Relaxed structures from a DFT study of the etch step *TiBr2 + HBr(g) → *TiBr2-Br + H (on 1 O) (HBr splitting its H-Br bond; once the site has reacted with 2 HBr) on bare anatase TiO2(101)

They can include metastable forms, forms that only their symmetry keeps from distorting, and reference structures, such as a clean host or a free molecule. Many lattices were held, and may come from another functional. Learned potentials proposed many of the starting structures, and made any amorphous part.

A slab (3 Br, 3 H, 96 O and 48 Ti atoms), relaxed in r2SCAN+rVV10 with the first 36 atoms held:
150
Lattice="11.3252 0 0 0 10.2475 0 0 0 30" pbc="T T F"
O 3.773 1.525 6
O 7.548 1.525 6
O 11.323 1.525 6
O 1.885 6.649 6
O 5.661 6.649 6
O 9.436 6.649 6
O 1.886 3.627 6.66
O 5.661 3.627 6.66
O 9.436 3.627 6.66
O 3.773 8.751 6.66
O 7.548 8.751 6.66
O 11.323 8.751 6.66
Ti 3.774 3.12 6.878
Ti 7.549 3.12 6.878
Ti 11.324 3.12 6.878
Ti 1.886 8.243 6.878
Ti 5.661 8.243 6.878
Ti 9.436 8.243 6.878
Ti 3.773 0.345 7.408
Ti 7.548 0.345 7.408
Ti 11.323 0.345 7.408
O 3.773 5.083 7.402
O 7.548 5.083 7.402
O 11.323 5.083 7.402
Ti 1.885 5.469 7.408
Ti 5.66 5.469 7.408
Ti 9.435 5.469 7.408
O 1.886 10.207 7.402
O 5.661 10.207 7.402
O 9.436 10.207 7.402
O 3.773 2.171 8.378
O 7.549 2.171 8.378
O 11.324 2.171 8.378
O 1.886 7.295 8.378
O 5.661 7.295 8.378
O 9.436 7.295 8.378
O 7.547 10.167 9.447
O 1.884 5.036 9.465
O 5.661 5.041 9.451
O 9.438 5.037 9.455
O 0.001 10.168 9.45
O 3.774 10.162 9.462
Ti 3.775 1.656 10.303
Ti 7.549 1.677 10.314
Ti 11.323 1.673 10.317
Ti 1.886 6.777 10.303
Ti 5.662 6.796 10.318
Ti 9.44 6.787 10.318
O 1.889 2.07 10.375
O 5.658 2.07 10.371
O 9.436 2.073 10.37
O 0.002 7.189 10.373
O 3.771 7.191 10.374
O 7.55 7.193 10.368
O 3.773 3.564 10.946
O 7.547 3.565 10.949
O 1.887 8.687 10.938
O 5.66 8.688 10.942
O 9.439 8.689 10.936
O 0 3.563 10.954
Ti 1.891 3.927 11.038
Ti 9.437 3.948 11.01
Ti 5.654 3.951 10.995
Ti 0.002 9.071 10.99
Ti 3.767 9.051 11.03
Ti 7.551 9.069 10.984
O 0.003 0.62 11.842
O 3.762 0.615 11.848
O 7.553 0.617 11.836
O 5.654 5.743 11.842
O 9.437 5.735 11.842
O 1.899 5.739 11.852
O 0.011 8.672 12.947
O 7.543 8.669 12.945
O 1.885 3.534 13.004
O 5.649 3.548 12.958
O 9.445 3.536 12.98
O 3.772 8.659 12.996
Ti 3.773 0.201 13.758
Ti 7.549 0.228 13.782
Ti 11.318 0.225 13.796
O 5.654 0.604 13.85
Ti 1.887 5.321 13.764
Ti 5.667 5.344 13.804
Ti 9.441 5.321 13.81
O 1.889 0.607 13.888
O 9.436 0.601 13.867
O 0.007 5.718 13.853
O 3.771 5.723 13.892
O 7.551 5.719 13.85
O 7.548 2.091 14.421
O 9.438 7.218 14.395
O 3.772 2.087 14.473
O 11.321 2.081 14.482
Ti 5.65 2.491 14.483
Ti 9.432 2.489 14.542
O 1.89 7.207 14.472
O 5.663 7.208 14.453
Ti 0.004 7.609 14.468
Ti 7.557 7.61 14.465
Ti 1.892 2.439 14.621
Ti 3.767 7.562 14.606
O 5.669 4.266 15.337
O 0.008 9.378 15.321
O 3.767 9.402 15.349
O 7.541 9.378 15.32
O 1.891 4.282 15.362
O 9.439 4.265 15.357
O 5.704 2.059 16.417
O 7.585 7.155 16.423
O 11.254 7.165 16.406
O 9.396 2.036 16.488
O 1.864 2.097 16.56
O 3.812 7.213 16.555
Ti 1.857 3.943 17.248
Ti 3.801 9.055 17.236
Ti 7.551 9.018 17.311
Ti 11.295 9.025 17.329
O 5.669 9.374 17.345
O 9.43 9.405 17.32
O 1.885 9.465 17.347
Ti 9.439 3.847 17.408
Ti 5.697 3.902 17.36
O 7.562 4.279 17.375
O 11.313 4.256 17.376
O 3.785 4.35 17.365
Ti 5.67 1.124 17.923
Ti 7.578 6.239 17.941
Ti 11.299 6.25 17.923
O 3.819 0.62 18.046
Ti 9.423 1.086 18.043
O 1.843 5.759 18.038
O 7.527 0.58 18.113
O 11.303 0.621 18.082
O 5.709 5.753 18.117
Ti 1.885 0.961 18.179
O 9.439 5.709 18.188
Ti 3.779 6.09 18.184
O 5.657 2.732 18.774
O 9.438 2.723 18.845
O 0.005 7.864 18.757
O 7.611 7.872 18.796
O 1.971 2.845 18.876
O 3.696 7.972 18.876
H 2.348 3.171 19.71
H 3.305 8.303 19.702
H 8.532 8.89 19.977
Br 1.974 0.212 20.531
Br 3.671 5.34 20.537
Br 9.282 9.961 20.638

A slab (3 Br, 3 H, 96 O and 48 Ti atoms), relaxed in r2SCAN+rVV10 with the first 36 atoms held:
150
Lattice="11.3252 0 0 0 10.2475 0 0 0 30" pbc="T T F"
O 3.773 1.525 6
O 7.548 1.525 6
O 11.323 1.525 6
O 1.885 6.649 6
O 5.661 6.649 6
O 9.436 6.649 6
O 1.886 3.627 6.66
O 5.661 3.627 6.66
O 9.436 3.627 6.66
O 3.773 8.751 6.66
O 7.548 8.751 6.66
O 11.323 8.751 6.66
Ti 3.774 3.12 6.878
Ti 7.549 3.12 6.878
Ti 11.324 3.12 6.878
Ti 1.886 8.243 6.878
Ti 5.661 8.243 6.878
Ti 9.436 8.243 6.878
Ti 3.773 0.345 7.408
Ti 7.548 0.345 7.408
Ti 11.323 0.345 7.408
O 3.773 5.083 7.402
O 7.548 5.083 7.402
O 11.323 5.083 7.402
Ti 1.885 5.469 7.408
Ti 5.66 5.469 7.408
Ti 9.435 5.469 7.408
O 1.886 10.207 7.402
O 5.661 10.207 7.402
O 9.436 10.207 7.402
O 3.773 2.171 8.378
O 7.549 2.171 8.378
O 11.324 2.171 8.378
O 1.886 7.295 8.378
O 5.661 7.295 8.378
O 9.436 7.295 8.378
O 0.001 10.167 9.45
O 1.884 5.04 9.456
O 5.662 5.042 9.453
O 9.436 5.037 9.463
O 3.774 10.16 9.46
O 7.546 10.167 9.45
Ti 3.777 1.663 10.305
Ti 7.55 1.673 10.317
Ti 11.317 1.675 10.316
Ti 1.884 6.801 10.307
Ti 5.667 6.797 10.319
Ti 9.436 6.764 10.311
O 1.888 2.071 10.371
O 5.658 2.07 10.372
O 9.436 2.072 10.375
O 0 7.192 10.371
O 3.772 7.194 10.371
O 7.55 7.193 10.372
O 3.773 3.564 10.941
O 7.545 3.565 10.95
O 1.887 8.687 10.942
O 5.66 8.688 10.946
O 9.437 8.693 10.938
O 0.001 3.564 10.95
Ti 1.888 3.938 10.995
Ti 5.658 3.951 10.995
Ti 3.774 9.057 11.018
Ti 7.558 9.072 10.993
Ti 11.313 9.071 10.99
Ti 9.434 3.936 11.057
O 3.769 0.611 11.845
O 7.556 0.621 11.841
O 11.317 0.622 11.841
O 1.898 5.742 11.846
O 5.651 5.743 11.845
O 9.437 5.74 11.847
O 0.012 8.675 12.948
O 1.885 3.541 12.971
O 5.655 3.547 12.959
O 9.437 3.539 12.995
O 3.774 8.655 13.003
O 7.538 8.675 12.951
Ti 3.78 0.204 13.762
Ti 7.552 0.222 13.799
Ti 11.307 0.228 13.792
Ti 5.674 5.344 13.806
Ti 9.434 5.283 13.803
Ti 1.881 5.364 13.758
O 1.888 0.608 13.856
O 5.654 0.601 13.852
O 9.435 0.598 13.889
O 0.004 5.72 13.855
O 3.771 5.728 13.896
O 7.549 5.717 13.858
O 3.771 2.09 14.443
O 9.436 7.229 14.374
O 7.544 2.087 14.452
O 11.324 2.083 14.472
Ti 1.89 2.459 14.491
Ti 5.658 2.491 14.484
O 1.887 7.203 14.482
O 5.664 7.208 14.463
Ti 7.569 7.615 14.477
Ti 11.303 7.612 14.469
Ti 3.779 7.574 14.59
Ti 9.431 2.453 14.675
O 1.88 4.265 15.337
O 5.669 4.257 15.338
O 0.013 9.385 15.324
O 7.538 9.381 15.33
O 9.44 4.277 15.372
O 3.762 9.41 15.363
O 5.65 2.042 16.428
O 7.619 7.16 16.416
O 11.214 7.178 16.406
O 9.417 2.044 16.53
O 1.884 2.057 16.484
O 3.821 7.214 16.563
Ti 1.833 3.997 17.221
O 3.781 4.331 17.35
Ti 3.802 9.043 17.252
Ti 11.279 9.042 17.326
O 5.653 9.39 17.348
O 1.895 9.466 17.332
Ti 9.423 3.802 17.397
Ti 5.703 3.878 17.358
O 11.313 4.246 17.379
O 7.553 4.259 17.376
Ti 7.563 9.02 17.356
O 9.435 9.431 17.363
Ti 5.662 1.112 17.941
Ti 7.593 6.241 17.933
Ti 11.272 6.261 17.921
Ti 1.88 1.036 17.955
O 1.839 5.756 17.985
O 0.024 0.638 18.096
O 7.509 0.6 18.134
O 5.702 5.736 18.108
Ti 3.816 6.068 18.138
O 3.792 0.585 18.178
O 9.437 5.718 18.181
Ti 9.416 1.038 18.346
O 5.645 2.725 18.787
O 1.972 2.809 18.842
O 0.046 7.87 18.754
O 7.533 7.852 18.772
O 9.423 2.772 18.885
O 3.703 7.929 18.89
H 2.424 3.215 19.606
H 3.303 8.133 19.744
Br 3.605 5.274 20.512
Br 9.481 0.099 20.587
Br 1.77 0.092 20.798
H 3.128 0.465 21.042

A slab (2 Br, 2 H, 96 O and 48 Ti atoms), relaxed in r2SCAN+rVV10 with the first 36 atoms held:
148
Lattice="11.3252 0 0 0 10.2475 0 0 0 30" pbc="T T F"
O 3.773 1.525 6
O 7.548 1.525 6
O 11.323 1.525 6
O 1.885 6.649 6
O 5.661 6.649 6
O 9.436 6.649 6
O 1.886 3.627 6.66
O 5.661 3.627 6.66
O 9.436 3.627 6.66
O 3.773 8.751 6.66
O 7.548 8.751 6.66
O 11.323 8.751 6.66
Ti 3.774 3.12 6.878
Ti 7.549 3.12 6.878
Ti 11.324 3.12 6.878
Ti 1.886 8.243 6.878
Ti 5.661 8.243 6.878
Ti 9.436 8.243 6.878
Ti 3.773 0.345 7.408
Ti 7.548 0.345 7.408
Ti 11.323 0.345 7.408
O 3.773 5.083 7.402
O 7.548 5.083 7.402
O 11.323 5.083 7.402
Ti 1.885 5.469 7.408
Ti 5.66 5.469 7.408
Ti 9.435 5.469 7.408
O 1.886 10.207 7.402
O 5.661 10.207 7.402
O 9.436 10.207 7.402
O 3.773 2.171 8.378
O 7.549 2.171 8.378
O 11.324 2.171 8.378
O 1.886 7.295 8.378
O 5.661 7.295 8.378
O 9.436 7.295 8.378
O 0.001 10.166 9.449
O 1.885 5.041 9.453
O 5.663 5.041 9.453
O 9.436 5.037 9.463
O 3.774 10.159 9.46
O 7.546 10.166 9.451
Ti 3.778 1.661 10.306
Ti 7.551 1.671 10.318
Ti 11.317 1.672 10.316
Ti 1.884 6.805 10.307
Ti 5.667 6.795 10.32
Ti 9.436 6.76 10.311
O 1.889 2.069 10.37
O 5.659 2.067 10.373
O 9.436 2.069 10.376
O 0 7.191 10.371
O 3.773 7.193 10.371
O 7.55 7.191 10.374
O 0.002 3.563 10.947
O 3.774 3.563 10.939
O 7.546 3.564 10.947
O 1.887 8.686 10.943
O 5.66 8.687 10.946
O 9.437 8.692 10.938
Ti 1.889 3.938 10.985
Ti 5.659 3.949 10.996
Ti 3.775 9.056 11.017
Ti 7.558 9.071 10.993
Ti 11.311 9.07 10.989
Ti 9.435 3.933 11.061
O 3.772 0.607 11.845
O 7.558 0.618 11.842
O 11.318 0.618 11.84
O 1.899 5.742 11.844
O 5.65 5.74 11.847
O 9.439 5.738 11.848
O 0.012 8.67 12.949
O 1.887 3.542 12.959
O 5.66 3.541 12.959
O 9.434 3.536 12.993
O 3.775 8.648 13.004
O 7.536 8.669 12.952
Ti 3.785 0.195 13.763
Ti 7.555 0.217 13.8
Ti 11.307 0.217 13.795
Ti 5.676 5.335 13.807
Ti 9.435 5.271 13.804
Ti 1.879 5.368 13.756
O 1.891 0.596 13.854
O 5.658 0.594 13.852
O 9.436 0.589 13.891
O 0.004 5.713 13.858
O 3.772 5.722 13.899
O 7.549 5.709 13.861
O 3.773 2.085 14.431
O 9.437 7.223 14.372
O 0.001 2.08 14.454
O 7.546 2.079 14.46
Ti 1.89 2.456 14.46
Ti 5.659 2.483 14.485
O 1.886 7.2 14.475
O 5.664 7.199 14.472
Ti 7.569 7.609 14.476
Ti 11.298 7.609 14.472
Ti 3.78 7.567 14.591
Ti 9.434 2.442 14.687
O 5.671 4.245 15.339
O 1.881 4.256 15.335
O 0.007 9.377 15.328
O 7.543 9.374 15.333
O 9.445 4.268 15.375
O 3.782 9.403 15.367
O 1.881 2.042 16.446
O 5.642 2.023 16.433
O 7.632 7.152 16.412
O 11.223 7.163 16.409
O 9.438 2.029 16.529
O 3.793 7.203 16.568
Ti 1.841 3.981 17.215
Ti 3.816 9.023 17.256
Ti 11.293 9.021 17.344
O 1.901 9.438 17.317
Ti 9.429 3.777 17.402
Ti 5.712 3.863 17.356
O 7.56 4.238 17.378
O 11.323 4.218 17.391
O 3.781 4.301 17.357
Ti 7.574 9.014 17.355
O 5.659 9.384 17.352
O 9.446 9.425 17.379
Ti 1.89 1.026 17.891
Ti 7.597 6.229 17.924
Ti 11.273 6.239 17.92
Ti 5.662 1.1 17.953
O 1.844 5.732 17.984
O 0.055 0.612 18.136
O 7.513 0.593 18.133
O 5.706 5.722 18.081
Ti 3.814 6.046 18.14
O 3.778 0.561 18.196
O 9.441 5.701 18.174
Ti 9.427 1.01 18.385
O 1.984 2.747 18.844
O 5.65 2.714 18.79
O 0.047 7.843 18.759
O 7.535 7.837 18.767
O 9.428 2.755 18.891
O 3.751 7.904 18.892
H 2.514 3.123 19.571
H 3.703 8.106 19.831
Br 3.646 5.265 20.505
Br 9.46 0.094 20.603

A slab (2 Br, 2 H, 96 O and 48 Ti atoms), relaxed in r2SCAN+rVV10 with the first 36 atoms held:
148
Lattice="11.3252 0 0 0 10.2475 0 0 0 30" pbc="T T F"
O 3.773 1.525 6
O 7.548 1.525 6
O 11.323 1.525 6
O 1.885 6.649 6
O 5.661 6.649 6
O 9.436 6.649 6
O 1.886 3.627 6.66
O 5.661 3.627 6.66
O 9.436 3.627 6.66
O 3.773 8.751 6.66
O 7.548 8.751 6.66
O 11.323 8.751 6.66
Ti 3.774 3.12 6.878
Ti 7.549 3.12 6.878
Ti 11.324 3.12 6.878
Ti 1.886 8.243 6.878
Ti 5.661 8.243 6.878
Ti 9.436 8.243 6.878
Ti 3.773 0.345 7.408
Ti 7.548 0.345 7.408
Ti 11.323 0.345 7.408
O 3.773 5.083 7.402
O 7.548 5.083 7.402
O 11.323 5.083 7.402
Ti 1.885 5.469 7.408
Ti 5.66 5.469 7.408
Ti 9.435 5.469 7.408
O 1.886 10.207 7.402
O 5.661 10.207 7.402
O 9.436 10.207 7.402
O 3.773 2.171 8.378
O 7.549 2.171 8.378
O 11.324 2.171 8.378
O 1.886 7.295 8.378
O 5.661 7.295 8.378
O 9.436 7.295 8.378
O 9.438 5.04 9.449
O 7.547 10.164 9.449
O 1.886 5.037 9.464
O 5.66 5.042 9.451
O 0 10.166 9.451
O 3.775 10.16 9.464
Ti 3.775 1.654 10.305
Ti 7.548 1.673 10.318
Ti 11.323 1.671 10.318
Ti 1.887 6.777 10.304
Ti 5.663 6.796 10.318
Ti 9.438 6.796 10.319
O 1.889 2.068 10.375
O 5.658 2.068 10.372
O 9.437 2.071 10.369
O 0.003 7.192 10.373
O 3.771 7.192 10.375
O 7.549 7.196 10.368
O 0.001 3.563 10.946
O 3.773 3.563 10.942
O 7.547 3.565 10.943
O 1.887 8.687 10.942
O 5.66 8.688 10.947
O 9.439 8.689 10.944
Ti 1.892 3.927 11.034
Ti 5.655 3.949 10.993
Ti 9.436 3.95 10.99
Ti 0.004 9.072 10.993
Ti 3.767 9.051 11.033
Ti 7.548 9.074 10.991
O 0.006 0.617 11.843
O 7.55 0.614 11.837
O 5.654 5.742 11.843
O 9.435 5.738 11.836
O 3.762 0.614 11.851
O 1.898 5.738 11.851
O 1.889 3.532 13
O 5.645 3.546 12.955
O 9.446 3.543 12.956
O 0.016 8.669 12.955
O 3.772 8.655 13.001
O 7.539 8.667 12.956
Ti 3.774 0.194 13.763
Ti 7.546 0.213 13.802
Ti 11.318 0.217 13.803
Ti 1.886 5.319 13.763
Ti 5.668 5.342 13.803
Ti 9.438 5.336 13.803
O 1.889 0.598 13.893
O 5.653 0.595 13.854
O 9.437 0.596 13.855
O 0.007 5.72 13.852
O 3.771 5.723 13.891
O 7.549 5.72 13.855
O 7.547 2.093 14.398
O 9.438 7.217 14.399
O 3.772 2.081 14.48
O 11.322 2.081 14.462
Ti 5.651 2.486 14.479
Ti 9.431 2.492 14.486
O 1.889 7.203 14.482
O 5.664 7.204 14.465
Ti 0.005 7.609 14.479
Ti 7.552 7.618 14.487
Ti 1.89 2.435 14.613
Ti 3.767 7.558 14.613
O 5.66 4.254 15.333
O 9.439 4.258 15.337
O 7.546 9.381 15.338
O 11.323 9.377 15.334
O 1.891 4.275 15.356
O 3.769 9.398 15.358
O 5.732 2.035 16.417
O 9.389 2.026 16.431
O 7.597 7.149 16.432
O 11.252 7.158 16.418
O 1.849 2.085 16.558
O 3.811 7.208 16.559
Ti 1.855 3.928 17.242
Ti 3.805 9.052 17.243
Ti 5.689 3.885 17.352
Ti 9.435 3.853 17.387
O 11.31 4.25 17.359
O 3.776 4.334 17.357
O 7.557 4.254 17.357
Ti 7.55 8.976 17.387
Ti 11.297 9.008 17.353
O 5.675 9.373 17.362
O 9.428 9.377 17.359
O 1.883 9.458 17.357
Ti 5.686 1.111 17.93
Ti 9.418 1.088 17.94
Ti 7.567 6.212 17.941
Ti 11.299 6.234 17.93
O 3.82 0.621 18.04
O 1.84 5.744 18.04
O 11.287 0.602 18.105
O 5.698 5.725 18.106
O 7.55 0.563 18.184
Ti 1.885 0.953 18.182
O 9.435 5.686 18.185
Ti 3.773 6.076 18.181
O 5.646 2.722 18.773
O 9.435 2.695 18.801
O 0.013 7.845 18.773
O 7.55 7.818 18.801
O 1.963 2.837 18.875
O 3.696 7.959 18.876
H 2.342 3.164 19.708
H 3.319 8.286 19.71
Br 1.986 0.204 20.53
Br 3.67 5.325 20.531
